Relaxed structures from a DFT study of these cases:
- trimethoxy(phenyl)silane adsorbed on amorphous SiO2 with 4.1 OH per nm²
- the reaction O-H* + SiPh(OMe)3 → O-SiPh(OMe)2* + MeOH (SiPh(OMe)3 = trimethoxy(phenyl)silane) on amorphous SiO2 with 4.1 OH per nm²

They can include metastable forms and reference structures, such as a clean host or a free molecule. Learned potentials proposed many of the starting structures, and made any amorphous part.

A slab (C9H26O63Si30), relaxed in r2SCAN+rVV10 with the first 34 atoms held:
128
Lattice="12.0481 0 0 -0.1842 12.0409 0 0 0 32.5" pbc="T T F"
H 6.495 8.504 6
H 1.397 2.37 6.221
H 5.891 4.253 6.189
H 11.44 11.547 6.236
O 0.269 11.59 6.618
O 0.771 2.226 6.933
O 8.161 3.645 7.092
H 10.634 4.226 7.212
Si 6.606 3.958 7.436
Si 6.571 8.685 7.449
Si 0.771 0.764 7.654
O 7.192 10.182 7.744
H 2.94 4.14 7.884
Si 9.444 3.98 8.027
O 5.941 2.668 8.148
O 7.549 7.546 8.092
O 5.076 8.57 8.086
O 2.237 0.405 8.21
O 6.488 5.182 8.481
O 9.145 0.083 8.704
O 11.695 0.874 8.784
O 9.067 5.368 8.81
O 3.884 10.753 8.875
O 9.703 2.679 8.951
Si 7.654 6.183 8.968
Si 7.948 10.878 9
Si 3.326 0.06 9.346
Si 10.2 1.178 9.301
Si 4.285 9.267 9.312
O 8.806 9.659 9.647
O 2.968 8.441 9.835
O 6.863 11.426 10.101
O 5.329 9.28 10.562
O 2.308 11.819 10.685
Si 3.026 4.285 9.321
O 3.048 5.883 9.431
O 4.472 1.161 9.66
Si 5.367 2.51 9.665
O 4.389 3.741 9.997
O 1.817 3.561 10.125
O 7.341 6.416 10.541
Si 2.863 7.008 10.541
O 6.537 2.618 10.792
O 10.348 1.094 10.903
O 1.405 6.748 11.202
Si 9.174 9.494 11.226
O 11.751 3.26 11.536
O 10.639 10.055 11.537
Si 1.318 3.282 11.643
O 4.138 7.022 11.556
O 9.051 3.192 11.724
O 9.025 7.973 11.698
Si 7.079 11.505 11.709
Si 10.455 2.374 11.9
Si 4.983 8.381 11.911
Si 7.624 2.452 11.983
Si 7.709 7.067 11.974
Si 1.985 0.252 12.139
O 7.951 0.871 12.061
O 8.119 10.348 12.111
O 1.957 1.89 12.212
O 0.304 11.786 12.398
O 6.417 7.934 12.501
O 1.755 4.547 12.591
Si 1.175 6.08 12.663
O 5.809 11.376 12.708
H 4.366 4.407 12.871
O 4.017 9.219 12.896
Si 11.369 10.604 12.869
O 8.081 6.03 13.145
O 11.72 6.022 13.252
O 2.717 11.557 13.255
O 10.68 1.873 13.409
O 7.152 2.845 13.48
H 5.784 5.288 13.478
O 0.116 9.326 13.454
O 1.915 7.166 13.636
C 4.767 4.979 13.709
H 4.144 5.862 13.865
O 10.313 11.293 13.918
Si 3.325 10.221 13.967
Si 1.076 8.382 14.369
Si 5.854 11.384 14.361
Si 10.249 0.763 14.5
H 7.943 10.549 14.606
Si 8.366 6.418 14.725
Si 7.322 1.947 14.839
O 6.121 0.864 14.882
O 8.698 1.069 14.856
H 3.065 2.094 14.901
O 4.806 4.157 14.87
Si 11.46 6.132 14.885
O 8.238 8.01 14.945
H 7.421 8.518 14.884
O 2.23 9.417 14.86
O 7.039 10.431 14.917
O 4.49 10.755 14.941
H 1.308 2.336 15.034
O 9.888 6.067 15.112
O 0.085 7.568 15.369
C 2.252 2.371 15.576
O 0.014 4.869 15.677
O 7.357 5.614 15.678
O 11.181 0.878 15.818
H 0.957 4.637 15.767
H 7.404 4.644 15.763
O 7.286 2.903 16.138
O 2.43 3.707 16.075
Si 3.94 4.349 16.218
H 5.613 6.761 16.223
H 11.142 1.704 16.305
H 2.214 1.666 16.408
H 6.409 3.029 16.57
C 4.682 7.029 16.707
C 3.67 6.066 16.835
H 5.307 9.041 17.103
O 4.854 3.415 17.232
C 4.516 8.31 17.216
C 2.487 6.43 17.495
H 1.684 5.71 17.615
C 3.334 8.653 17.863
C 2.321 7.713 18.002
H 3.199 9.656 18.25
H 1.395 7.979 18.497
C 4.508 3.228 18.604
H 3.581 2.656 18.691
H 5.314 2.674 19.081
H 4.386 4.19 19.108

A slab (C9H26O63Si30), relaxed in r2SCAN+rVV10 with the first 34 atoms held:
128
Lattice="12.0481 0 0 -0.1842 12.0409 0 0 0 32.5" pbc="T T F"
H 6.495 8.504 6
H 1.397 2.37 6.221
H 5.891 4.253 6.189
H 11.44 11.547 6.236
O 0.269 11.59 6.618
O 0.771 2.226 6.933
O 8.161 3.645 7.092
H 10.634 4.226 7.212
Si 6.606 3.958 7.436
Si 6.571 8.685 7.449
Si 0.771 0.764 7.654
O 7.192 10.182 7.744
H 2.94 4.14 7.884
Si 9.444 3.98 8.027
O 5.941 2.668 8.148
O 7.549 7.546 8.092
O 5.076 8.57 8.086
O 2.237 0.405 8.21
O 6.488 5.182 8.481
O 9.145 0.083 8.704
O 11.695 0.874 8.784
O 9.067 5.368 8.81
O 3.884 10.753 8.875
O 9.703 2.679 8.951
Si 7.654 6.183 8.968
Si 7.948 10.878 9
Si 3.326 0.06 9.346
Si 10.2 1.178 9.301
Si 4.285 9.267 9.312
O 8.806 9.659 9.647
O 2.968 8.441 9.835
O 6.863 11.426 10.101
O 5.329 9.28 10.562
O 2.308 11.819 10.685
Si 3.009 4.29 9.329
O 2.993 5.886 9.464
O 4.47 1.166 9.663
Si 5.364 2.517 9.669
O 4.382 3.75 9.99
O 1.805 3.567 10.14
O 7.323 6.414 10.538
Si 2.837 7.02 10.571
O 6.524 2.631 10.812
O 10.35 1.086 10.902
Si 9.196 9.479 11.218
O 1.39 6.799 11.273
O 11.728 3.258 11.542
O 10.678 10.003 11.519
O 4.128 7.025 11.571
Si 1.293 3.305 11.657
O 9.003 7.962 11.707
Si 7.106 11.493 11.705
O 9.05 3.179 11.764
Si 10.452 2.35 11.921
Si 4.959 8.394 11.903
O 7.965 0.865 12.025
Si 7.618 2.437 12
Si 7.662 7.084 11.962
Si 2.008 0.279 12.14
O 8.17 10.358 12.104
O 1.953 1.914 12.219
O 0.336 11.781 12.387
O 6.402 7.987 12.485
O 1.679 4.579 12.609
Si 1.169 6.124 12.741
O 5.862 11.34 12.73
O 3.972 9.257 12.844
Si 11.415 10.583 12.836
H 4.682 3.604 13.156
O 7.946 6.064 13.177
O 2.767 11.627 13.274
O 10.715 1.826 13.416
O 11.721 6.132 13.373
O 0.215 9.325 13.398
O 7.142 2.772 13.508
O 1.966 7.187 13.692
H 5.454 5.847 13.836
Si 3.375 10.271 13.949
O 10.367 11.242 13.901
C 4.336 4.037 14.086
Si 1.172 8.446 14.373
Si 5.949 11.309 14.38
Si 10.286 0.714 14.514
C 4.765 5.3 14.466
H 3.128 2.343 14.595
H 8.038 10.537 14.617
Si 8.261 6.503 14.728
O 9.73 7.211 14.734
O 8.71 0.933 14.795
O 6.189 0.767 14.949
Si 7.371 1.874 14.869
C 3.457 3.332 14.897
Si 11.208 6.589 14.871
O 2.293 9.492 14.882
O 7.137 10.315 14.881
O 4.576 10.679 14.935
H 7.111 8.426 15.111
O 7.146 7.483 15.339
O 0.182 7.736 15.447
C 4.308 5.873 15.648
O 8.34 5.166 15.654
O 11.052 0.905 15.903
H 9.259 4.979 15.926
O 11.056 5.329 15.866
H 4.659 6.856 15.938
H 12.008 1.087 16.015
H 7.527 3.739 16.043
C 2.977 3.894 16.084
O 7.299 2.795 16.17
H 3.34 0.449 16.259
H 11.757 4.788 16.298
C 3.414 5.177 16.448
H 1.697 11.483 16.402
O 1.536 1.457 16.559
C 2.389 0.326 16.783
Si 1.881 2.939 17.197
O 0.442 3.71 17.346
H 3.057 5.63 17.368
H 2.577 0.196 17.851
H 10.961 2.417 17.914
H 4.483 2.368 18.1
C 11.487 3.293 18.294
H 10.788 4.119 18.412
O 2.505 2.763 18.688
C 3.9 2.666 18.976
H 11.951 3.072 19.255
H 4.271 3.631 19.323
H 4.036 1.925 19.764

A slab (C9H26O63Si30), relaxed in r2SCAN+rVV10 with the first 34 atoms held:
128
Lattice="12.0481 0 0 -0.1842 12.0409 0 0 0 32.5" pbc="T T F"
H 6.495 8.504 6
H 1.397 2.37 6.221
H 5.891 4.253 6.189
H 11.44 11.547 6.236
O 0.269 11.59 6.618
O 0.771 2.226 6.933
O 8.161 3.645 7.092
H 10.634 4.226 7.212
Si 6.606 3.958 7.436
Si 6.571 8.685 7.449
Si 0.771 0.764 7.654
O 7.192 10.182 7.744
H 2.94 4.14 7.884
Si 9.444 3.98 8.027
O 5.941 2.668 8.148
O 7.549 7.546 8.092
O 5.076 8.57 8.086
O 2.237 0.405 8.21
O 6.488 5.182 8.481
O 9.145 0.083 8.704
O 11.695 0.874 8.784
O 9.067 5.368 8.81
O 3.884 10.753 8.875
O 9.703 2.679 8.951
Si 7.654 6.183 8.968
Si 7.948 10.878 9
Si 3.326 0.06 9.346
Si 10.2 1.178 9.301
Si 4.285 9.267 9.312
O 8.806 9.659 9.647
O 2.968 8.441 9.835
O 6.863 11.426 10.101
O 5.329 9.28 10.562
O 2.308 11.819 10.685
Si 3.005 4.284 9.327
O 2.979 5.878 9.476
O 4.47 1.165 9.66
Si 5.362 2.517 9.669
O 4.379 3.749 9.989
O 1.798 3.544 10.116
O 7.32 6.416 10.537
Si 2.835 7.024 10.572
O 6.516 2.621 10.819
O 10.346 1.096 10.902
Si 9.195 9.471 11.217
O 1.381 6.831 11.269
O 11.716 3.289 11.525
O 10.679 9.99 11.516
Si 1.285 3.301 11.637
O 4.122 7.025 11.575
O 8.995 7.958 11.715
Si 7.106 11.488 11.706
O 9.029 3.185 11.767
Si 10.443 2.375 11.902
Si 4.953 8.397 11.908
O 7.96 0.861 12.045
Si 7.602 2.433 12.013
Si 7.652 7.079 11.967
Si 2.004 0.276 12.142
O 8.176 10.359 12.102
O 1.927 1.909 12.201
O 0.337 11.762 12.386
O 6.396 7.984 12.493
O 1.703 4.591 12.558
Si 1.172 6.123 12.718
O 5.864 11.315 12.729
O 3.959 9.257 12.842
Si 11.414 10.567 12.835
O 7.947 6.049 13.172
O 11.721 6.111 13.348
O 2.767 11.627 13.273
O 10.722 1.852 13.393
O 0.198 9.3 13.402
O 7.129 2.757 13.529
H 3.888 3.806 13.55
O 1.966 7.164 13.699
O 10.355 11.236 13.89
Si 3.368 10.274 13.957
H 4.113 2.168 14.219
Si 1.169 8.433 14.372
Si 5.962 11.262 14.38
Si 10.338 0.719 14.48
C 3.861 3.204 14.456
H 8.037 10.431 14.558
Si 8.263 6.442 14.731
O 8.784 0.98 14.843
O 9.735 7.149 14.77
Si 7.399 1.851 14.882
Si 11.223 6.547 14.853
O 2.284 9.48 14.879
O 7.141 10.247 14.864
O 4.579 10.664 14.933
O 6.257 0.713 14.951
O 2.537 3.273 14.999
H 7.051 8.314 15.139
H 4.606 3.592 15.159
O 7.139 7.38 15.383
O 0.182 7.701 15.44
O 8.373 5.081 15.623
O 11.307 0.859 15.757
O 11.132 5.256 15.834
H 11.762 1.705 15.919
H 11.823 4.572 15.934
H 9.291 4.905 15.896
H 2.927 5.781 15.932
H 7.547 3.699 16.069
O 7.267 2.768 16.185
Si 2.315 3.085 16.598
O 0.64 3.12 16.678
H 1.301 0.286 16.912
C 2.848 5.689 17.019
C 2.319 0.327 17.287
C 3.024 1.54 17.298
H 1.898 6.124 17.343
O 2.942 4.328 17.437
H 3.666 6.241 17.479
H 2.169 10.272 17.739
C 4.343 1.542 17.771
H 4.916 2.463 17.777
C 2.727 11.201 17.753
H 11.007 3.157 17.861
C 0.038 3.103 17.993
C 4.938 0.371 18.219
C 4.037 11.222 18.216
H 0.294 2.177 18.51
H 5.965 0.389 18.566
H 0.382 3.958 18.576
H 4.503 10.307 18.564

A slab (C9H26O63Si30), relaxed in r2SCAN+rVV10 with the first 34 atoms held:
128
Lattice="12.0481 0 0 -0.1842 12.0409 0 0 0 32.5" pbc="T T F"
H 6.495 8.504 6
H 1.397 2.37 6.221
H 5.891 4.253 6.189
H 11.44 11.547 6.236
O 0.269 11.59 6.618
O 0.771 2.226 6.933
O 8.161 3.645 7.092
H 10.634 4.226 7.212
Si 6.606 3.958 7.436
Si 6.571 8.685 7.449
Si 0.771 0.764 7.654
O 7.192 10.182 7.744
H 2.94 4.14 7.884
Si 9.444 3.98 8.027
O 5.941 2.668 8.148
O 7.549 7.546 8.092
O 5.076 8.57 8.086
O 2.237 0.405 8.21
O 6.488 5.182 8.481
O 9.145 0.083 8.704
O 11.695 0.874 8.784
O 9.067 5.368 8.81
O 3.884 10.753 8.875
O 9.703 2.679 8.951
Si 7.654 6.183 8.968
Si 7.948 10.878 9
Si 3.326 0.06 9.346
Si 10.2 1.178 9.301
Si 4.285 9.267 9.312
O 8.806 9.659 9.647
O 2.968 8.441 9.835
O 6.863 11.426 10.101
O 5.329 9.28 10.562
O 2.308 11.819 10.685
Si 3.013 4.294 9.329
O 3.01 5.89 9.461
O 4.471 1.165 9.66
Si 5.364 2.516 9.669
O 4.383 3.749 9.99
O 1.806 3.582 10.146
O 7.312 6.415 10.535
Si 2.847 7.02 10.572
O 6.525 2.625 10.811
O 10.35 1.093 10.901
Si 9.197 9.468 11.217
O 1.407 6.789 11.279
O 11.724 3.281 11.538
O 10.686 9.974 11.516
O 4.133 7.03 11.576
Si 1.292 3.31 11.662
O 8.989 7.954 11.712
Si 7.111 11.491 11.705
O 9.041 3.185 11.765
Si 10.45 2.366 11.907
Si 4.956 8.404 11.91
O 7.966 0.864 12.035
Si 7.612 2.437 12.003
Si 7.644 7.079 11.964
Si 2.007 0.278 12.141
O 8.181 10.362 12.102
O 1.934 1.911 12.214
O 0.339 11.76 12.379
O 6.4 7.997 12.493
O 1.692 4.572 12.628
Si 1.183 6.12 12.748
O 5.87 11.33 12.731
Si 11.436 10.549 12.828
O 3.97 9.261 12.853
O 7.912 6.043 13.172
O 11.715 6.149 13.336
O 2.774 11.633 13.266
O 10.719 1.829 13.396
O 0.231 9.295 13.393
O 7.141 2.765 13.518
H 4.33 4.533 13.543
O 1.974 7.174 13.711
O 10.375 11.211 13.888
Si 3.37 10.285 13.955
H 4.615 6.122 14.288
Si 1.191 8.437 14.398
Si 5.956 11.29 14.381
Si 10.324 0.686 14.467
C 4.501 5.052 14.486
H 8.031 10.454 14.568
Si 8.24 6.477 14.719
O 9.706 7.194 14.705
O 8.768 0.946 14.814
Si 11.196 6.604 14.825
Si 7.408 1.857 14.867
H 5.42 4.672 14.942
O 2.286 9.513 14.886
O 7.133 10.272 14.871
O 4.575 10.689 14.938
O 6.243 0.741 14.958
H 7.059 8.372 15.11
O 3.379 4.808 15.336
O 7.123 7.435 15.357
O 0.157 7.733 15.44
O 8.36 5.14 15.644
O 11.279 0.798 15.767
O 11.098 5.304 15.803
H 9.274 4.984 15.944
H 7.594 3.719 16.043
H 11.369 1.661 16.182
O 7.345 2.779 16.17
H 11.832 5.116 16.405
O 3.081 7.14 16.694
H 2.128 2.779 16.796
Si 3.243 5.526 16.79
H 4.973 8.009 16.786
H 3.584 9.077 17.095
H 4.971 3.265 17.279
C 3.994 8.084 17.263
C 1.493 3.379 17.44
C 1.732 4.758 17.555
O 4.556 5.266 17.722
H 0.317 1.697 18.079
C 0.459 2.771 18.144
C 4.958 3.96 18.122
H 4.112 7.909 18.334
C 0.889 5.505 18.392
H 5.968 4.025 18.522
H 1.051 6.573 18.488
H 4.289 3.575 18.898
C 11.673 3.534 18.958
C 11.886 4.902 19.078
H 10.864 3.059 19.5
H 11.236 5.5 19.705

A slab (C9H26O63Si30), relaxed in r2SCAN+rVV10 with the first 34 atoms held:
128
Lattice="12.0481 0 0 -0.1842 12.0409 0 0 0 32.5" pbc="T T F"
H 6.495 8.504 6
H 1.397 2.37 6.221
H 5.891 4.253 6.189
H 11.44 11.547 6.236
O 0.269 11.59 6.618
O 0.771 2.226 6.933
O 8.161 3.645 7.092
H 10.634 4.226 7.212
Si 6.606 3.958 7.436
Si 6.571 8.685 7.449
Si 0.771 0.764 7.654
O 7.192 10.182 7.744
H 2.94 4.14 7.884
Si 9.444 3.98 8.027
O 5.941 2.668 8.148
O 7.549 7.546 8.092
O 5.076 8.57 8.086
O 2.237 0.405 8.21
O 6.488 5.182 8.481
O 9.145 0.083 8.704
O 11.695 0.874 8.784
O 9.067 5.368 8.81
O 3.884 10.753 8.875
O 9.703 2.679 8.951
Si 7.654 6.183 8.968
Si 7.948 10.878 9
Si 3.326 0.06 9.346
Si 10.2 1.178 9.301
Si 4.285 9.267 9.312
O 8.806 9.659 9.647
O 2.968 8.441 9.835
O 6.863 11.426 10.101
O 5.329 9.28 10.562
O 2.308 11.819 10.685
Si 3.011 4.291 9.329
O 3.003 5.886 9.467
O 4.471 1.164 9.66
Si 5.364 2.516 9.669
O 4.382 3.748 9.99
O 1.804 3.571 10.14
O 7.311 6.416 10.534
Si 2.846 7.021 10.574
O 6.525 2.626 10.811
O 10.348 1.092 10.901
Si 9.195 9.468 11.217
O 1.406 6.8 11.283
O 11.725 3.277 11.538
O 10.683 9.975 11.515
O 4.131 7.031 11.58
Si 1.293 3.307 11.658
O 8.988 7.954 11.712
Si 7.109 11.492 11.705
O 9.041 3.185 11.765
Si 10.45 2.365 11.907
Si 4.957 8.405 11.911
O 7.965 0.865 12.034
Si 7.611 2.438 12.003
Si 7.644 7.078 11.963
Si 2.004 0.278 12.141
O 8.178 10.361 12.103
O 1.939 1.911 12.217
O 0.335 11.765 12.372
O 6.4 7.995 12.494
O 1.696 4.574 12.613
Si 1.185 6.119 12.746
O 5.867 11.333 12.731
Si 11.435 10.552 12.824
O 3.973 9.261 12.858
O 7.914 6.039 13.167
O 11.717 6.148 13.332
O 2.764 11.627 13.269
O 10.717 1.827 13.397
O 0.239 9.298 13.381
O 7.138 2.765 13.518
O 1.978 7.165 13.719
H 4.176 3.606 13.895
H 4.244 5.382 13.913
O 10.379 11.21 13.89
Si 3.366 10.282 13.96
Si 1.186 8.435 14.39
Si 5.951 11.293 14.382
Si 10.321 0.685 14.468
C 4.23 4.485 14.539
H 8.021 10.447 14.56
Si 8.246 6.467 14.714
O 9.708 7.19 14.698
O 8.763 0.942 14.809
Si 11.196 6.599 14.822
Si 7.407 1.858 14.867
O 2.288 9.499 14.891
O 7.125 10.273 14.873
O 4.569 10.696 14.941
O 6.237 0.745 14.958
H 5.155 4.44 15.122
H 7.056 8.357 15.116
O 3.082 4.489 15.388
O 7.131 7.421 15.36
O 0.152 7.736 15.433
O 8.366 5.13 15.635
H 4.452 7.688 15.569
O 11.271 0.802 15.771
O 11.09 5.3 15.796
H 9.279 4.972 15.939
H 7.595 3.717 16.043
H 11.338 1.664 16.194
O 7.349 2.777 16.17
H 11.837 5.062 16.366
C 4.191 7.641 16.628
Si 3.063 5.215 16.849
O 3.022 6.837 16.812
H 1.686 2.595 16.977
H 3.969 8.646 16.982
H 4.667 2.811 17.11
H 5.038 7.231 17.177
C 1.116 3.282 17.597
C 1.503 4.631 17.67
O 4.395 4.801 17.695
C 4.707 3.445 18.001
H 11.805 1.76 18.279
C 0.019 2.812 18.311
H 5.721 3.411 18.393
C 0.745 5.49 18.481
H 1.026 6.535 18.547
H 4.015 3.053 18.753
C 11.318 3.688 19.092
C 11.68 5.026 19.175
H 10.457 3.322 19.639
H 11.097 5.71 19.78

A slab (C9H26O63Si30), relaxed in r2SCAN+rVV10 with the first 34 atoms held:
128
Lattice="12.0481 0 0 -0.1842 12.0409 0 0 0 32.5" pbc="T T F"
H 6.495 8.504 6
H 1.397 2.37 6.221
H 5.891 4.253 6.189
H 11.44 11.547 6.236
O 0.269 11.59 6.618
O 0.771 2.226 6.933
O 8.161 3.645 7.092
H 10.634 4.226 7.212
Si 6.606 3.958 7.436
Si 6.571 8.685 7.449
Si 0.771 0.764 7.654
O 7.192 10.182 7.744
H 2.94 4.14 7.884
Si 9.444 3.98 8.027
O 5.941 2.668 8.148
O 7.549 7.546 8.092
O 5.076 8.57 8.086
O 2.237 0.405 8.21
O 6.488 5.182 8.481
O 9.145 0.083 8.704
O 11.695 0.874 8.784
O 9.067 5.368 8.81
O 3.884 10.753 8.875
O 9.703 2.679 8.951
Si 7.654 6.183 8.968
Si 7.948 10.878 9
Si 3.326 0.06 9.346
Si 10.2 1.178 9.301
Si 4.285 9.267 9.312
O 8.806 9.659 9.647
O 2.968 8.441 9.835
O 6.863 11.426 10.101
O 5.329 9.28 10.562
O 2.308 11.819 10.685
Si 3.02 4.291 9.326
O 3.021 5.888 9.447
O 4.471 1.164 9.661
Si 5.366 2.514 9.669
O 4.389 3.748 9.991
O 1.813 3.572 10.137
O 7.329 6.408 10.543
Si 2.844 7.014 10.559
O 6.53 2.623 10.808
O 10.358 1.098 10.902
O 1.391 6.765 11.241
Si 9.196 9.475 11.217
O 11.738 3.28 11.539
O 10.681 9.994 11.515
O 4.127 7.025 11.569
Si 1.307 3.304 11.655
O 9.002 7.96 11.712
Si 7.109 11.496 11.704
O 9.047 3.191 11.753
Si 10.457 2.374 11.905
Si 4.958 8.394 11.903
O 7.977 0.865 12.029
Si 7.621 2.437 11.997
Si 7.661 7.082 11.971
Si 2.009 0.274 12.145
O 8.169 10.357 12.101
O 1.948 1.908 12.217
O 0.337 11.77 12.394
O 6.401 7.987 12.486
O 1.718 4.569 12.611
Si 1.19 6.111 12.72
O 5.864 11.351 12.729
Si 11.409 10.576 12.836
O 3.984 9.256 12.852
O 7.943 6.08 13.203
O 2.776 11.618 13.264
O 10.712 1.854 13.403
H 5.107 4.369 13.446
O 11.748 6.086 13.368
O 0.188 9.321 13.428
O 7.144 2.775 13.505
O 1.968 7.21 13.639
O 10.331 11.239 13.874
Si 3.382 10.275 13.953
C 4.521 4.622 14.321
H 5.193 6.657 14.371
Si 1.18 8.442 14.368
Si 5.954 11.319 14.38
Si 10.304 0.714 14.475
H 3.719 2.641 14.553
H 8.05 10.553 14.577
Si 8.287 6.527 14.747
O 9.78 7.179 14.748
O 8.743 0.963 14.813
C 4.566 5.91 14.835
Si 7.39 1.884 14.87
C 3.733 3.656 14.936
Si 11.25 6.545 14.866
O 2.301 9.484 14.878
O 7.157 10.333 14.87
O 4.585 10.685 14.938
O 6.215 0.773 14.951
H 7.179 8.488 15.126
O 7.224 7.549 15.371
O 0.224 7.688 15.445
O 8.333 5.193 15.682
O 11.242 0.82 15.776
O 11.103 5.278 15.867
H 11.655 1.67 16
H 7.524 3.76 16.036
H 9.244 4.989 15.962
C 3.817 6.247 15.958
C 2.953 3.982 16.051
H 11.782 4.606 16.069
O 7.333 2.809 16.168
O 2.288 1.282 16.314
H 3.868 7.253 16.359
H 1.057 11.556 16.501
C 3.004 5.294 16.551
H 2.807 11.468 16.83
O 0.362 3.098 16.905
C 2.089 0.024 16.958
Si 1.991 2.729 16.978
H 2.418 5.564 17.426
H 10.525 3.19 17.716
H 1.893 0.149 18.028
C 11.543 3.005 18.058
H 11.598 2.009 18.497
O 2.295 2.748 18.581
H 4.296 3.322 18.688
H 4.007 1.571 18.78
H 11.83 3.747 18.801
C 3.621 2.552 19.072
H 3.587 2.612 20.158

A slab (H12O60Si29), relaxed in r2SCAN+rVV10 with the first 34 atoms held:
101
Lattice="12.0481 0 0 -0.1842 12.0409 0 0 0 32.5" pbc="T T F"
H 6.495 8.504 6
H 1.397 2.37 6.221
H 5.891 4.253 6.189
H 11.44 11.547 6.236
O 0.269 11.59 6.618
O 0.771 2.226 6.933
O 8.161 3.645 7.092
H 10.634 4.226 7.212
Si 6.606 3.958 7.436
Si 6.571 8.685 7.449
Si 0.771 0.764 7.654
O 7.192 10.182 7.744
H 2.94 4.14 7.884
Si 9.444 3.98 8.027
O 5.941 2.668 8.148
O 7.549 7.546 8.092
O 5.076 8.57 8.086
O 2.237 0.405 8.21
O 6.488 5.182 8.481
O 9.145 0.083 8.704
O 11.695 0.874 8.784
O 9.067 5.368 8.81
O 3.884 10.753 8.875
O 9.703 2.679 8.951
Si 7.654 6.183 8.968
Si 7.948 10.878 9
Si 3.326 0.06 9.346
Si 10.2 1.178 9.301
Si 4.285 9.267 9.312
O 8.806 9.659 9.647
O 2.968 8.441 9.835
O 6.863 11.426 10.101
O 5.329 9.28 10.562
O 2.308 11.819 10.685
Si 3.016 4.296 9.329
O 3.008 5.891 9.46
O 4.47 1.167 9.662
Si 5.366 2.517 9.669
O 4.387 3.752 9.987
O 1.814 3.587 10.155
O 7.338 6.407 10.545
Si 2.846 7.02 10.572
O 6.531 2.634 10.808
O 10.359 1.094 10.9
Si 9.192 9.476 11.217
O 1.402 6.784 11.277
O 11.738 3.276 11.548
O 10.682 9.991 11.494
O 4.129 7.03 11.579
Si 1.306 3.307 11.669
O 9.001 7.964 11.726
Si 7.109 11.502 11.704
O 9.057 3.191 11.755
Si 10.46 2.365 11.907
Si 4.959 8.4 11.909
O 7.978 0.873 12.012
Si 7.625 2.445 11.993
Si 7.659 7.082 11.974
Si 2.01 0.278 12.141
O 8.174 10.367 12.103
O 1.953 1.912 12.222
O 0.332 11.781 12.362
O 6.406 7.998 12.477
O 1.697 4.568 12.645
Si 1.17 6.114 12.742
O 5.861 11.37 12.727
Si 11.44 10.56 12.801
O 3.979 9.26 12.857
O 7.93 6.082 13.214
O 11.708 6.13 13.345
O 0.25 9.304 13.344
O 2.755 11.614 13.271
O 10.724 1.827 13.399
O 7.175 2.771 13.513
O 1.964 7.156 13.718
O 10.391 11.2 13.883
Si 3.368 10.273 13.961
Si 1.168 8.436 14.367
Si 5.933 11.346 14.379
Si 10.319 0.682 14.455
H 8.034 10.635 14.592
O 8.743 0.857 14.755
Si 8.163 6.576 14.759
Si 7.438 1.853 14.854
Si 11.22 6.524 14.873
O 9.709 7.055 14.854
O 2.286 9.481 14.884
O 7.148 10.371 14.868
O 4.57 10.708 14.935
O 6.215 0.798 14.956
H 7.168 8.651 15.064
O 7.165 7.704 15.295
O 0.136 7.746 15.412
O 11.251 0.949 15.749
O 7.875 5.324 15.774
H -0.024 4.663 15.882
O 11.261 5.241 15.851
H 7.73 3.707 15.997
O 7.52 2.763 16.157
H 11.152 0.392 16.523
H 7.4 5.625 16.555
